Relaxed surfaces of Na2SiH6 (P-3m1)

Miller indices refer to the conventional cell with roughly a = 5.1 Å, c = 4.0 Å. A slab's termination, or an adsorbate's site, needn't be the most stable one. Unless it was free, the lattice is the bulk crystal's, which may come from another functional.

A (0001) slab (18 H, 6 Na and 3 Si atoms), relaxed in r2SCAN:
27
Lattice="4.8882 0 0 -2.4441 4.2333 0 0 0 25.185" pbc="T T F"
H 0 1.308 7.574
Na 2.444 1.411 7.601
H -1.311 3.579 7.574
H 1.311 3.579 7.574
Si 0 0 8.476
H 1.136 0.656 9.413
H 3.752 0.656 9.413
H 2.444 2.922 9.413
Na 0 2.822 9.602
Na 2.444 1.411 11.502
H 0 1.316 11.682
H -1.304 3.575 11.682
H 1.304 3.575 11.682
Si 0 0 12.593
H 1.14 0.658 13.503
H 3.748 0.658 13.503
H 2.444 2.917 13.503
Na 0 2.822 13.683
Na 2.444 1.411 15.583
H 0 1.312 15.772
H -1.308 3.577 15.772
H 1.308 3.577 15.772
Si 0 0 16.709
H 1.133 0.654 17.611
H 3.755 0.654 17.611
Na 0 2.822 17.584
H 2.444 2.925 17.611

A (10-12) slab (36 H, 12 Na and 6 Si atoms), relaxed in r2SCAN with the first 22 atoms held:
54
Lattice="4.8882 0 0 0 9.4035 0 0 0 26.2433" pbc="T T F"
H 1.14 1.976 11.094
H 3.749 1.976 11.094
H 1.305 5.396 11.465
H 3.584 5.396 11.465
Na 2.444 0.035 11.832
H 0 0.199 11.953
Si 0 1.78 12.201
H 0 3.362 12.448
Na 2.444 3.526 12.569
H 1.305 7.568 12.936
H 3.584 7.568 12.936
H 1.14 1.584 13.307
H 3.749 1.584 13.307
Na 0 5.627 13.675
H 2.444 5.791 13.795
Si 2.444 7.372 14.043
H 2.444 8.953 14.29
Na 0 9.118 14.411
H 1.14 3.757 14.778
H 3.749 3.757 14.778
H 1.305 7.176 15.149
H 3.584 7.176 15.149
H 1.147 0.326 7.461
H 3.742 0.326 7.461
Na 2.444 7.863 8.294
H 0 7.95 8.294
Si 0 0.14 8.509
H 0 1.769 8.814
Na 2.444 1.707 8.987
H 1.316 5.792 9.241
H 3.572 5.792 9.241
H 1.122 9.324 9.668
H 3.766 9.324 9.668
H 2.444 3.993 10.045
Na 0 3.91 10.117
Si 2.444 5.606 10.333
H 2.444 7.189 10.613
Na 0 7.4 10.688
Na 2.444 1.753 15.555
H 0 1.964 15.63
Si 0 3.546 15.911
Na 2.444 5.243 16.127
H 0 5.16 16.198
H 1.322 9.232 16.575
H 3.566 9.232 16.575
H 1.128 3.361 17.002
H 3.76 3.361 17.002
Na 0 7.445 17.256
H 2.444 7.384 17.43
Si 2.444 9.013 17.734
H 2.444 1.203 17.95
Na 0 1.289 17.949
H 1.297 8.826 18.782
H 3.591 8.826 18.782

A (10-11) slab (24 H, 8 Na and 4 Si atoms), relaxed in r2SCAN:
36
Lattice="4.8882 0 0 -2.4441 5.8875 0 0 0 25.8708" pbc="T T F"
H -1.299 5.773 7.337
H 1.299 5.773 7.337
H 0 1.645 8.244
Si 0 0.014 8.384
Na 2.444 1.698 8.412
H 2.444 4.252 8.597
Na 0 4.218 8.751
H 1.113 0.111 9.567
H 3.775 0.111 9.567
H 1.139 2.695 10.343
H 3.749 2.695 10.343
H 0 4.43 11.213
Na 2.444 4.632 11.222
Si 0 2.843 11.456
Na 2.444 1.068 11.676
H 0 1.257 11.694
H -1.138 2.993 12.57
H 1.138 2.993 12.57
H -1.138 5.538 13.301
H 1.138 5.538 13.301
H 2.444 1.386 14.177
Na 0 1.575 14.194
Si 0 5.688 14.415
Na 2.444 3.899 14.649
H 0 4.101 14.658
H -1.139 5.836 15.528
H 1.139 5.836 15.528
H 1.331 2.532 16.304
H 3.557 2.532 16.304
Na 0 4.313 17.12
H 2.444 4.279 17.273
Na 0 0.946 17.459
Si 2.444 2.63 17.487
H 2.444 0.998 17.627
H 1.299 2.758 18.534
H 3.59 2.758 18.534
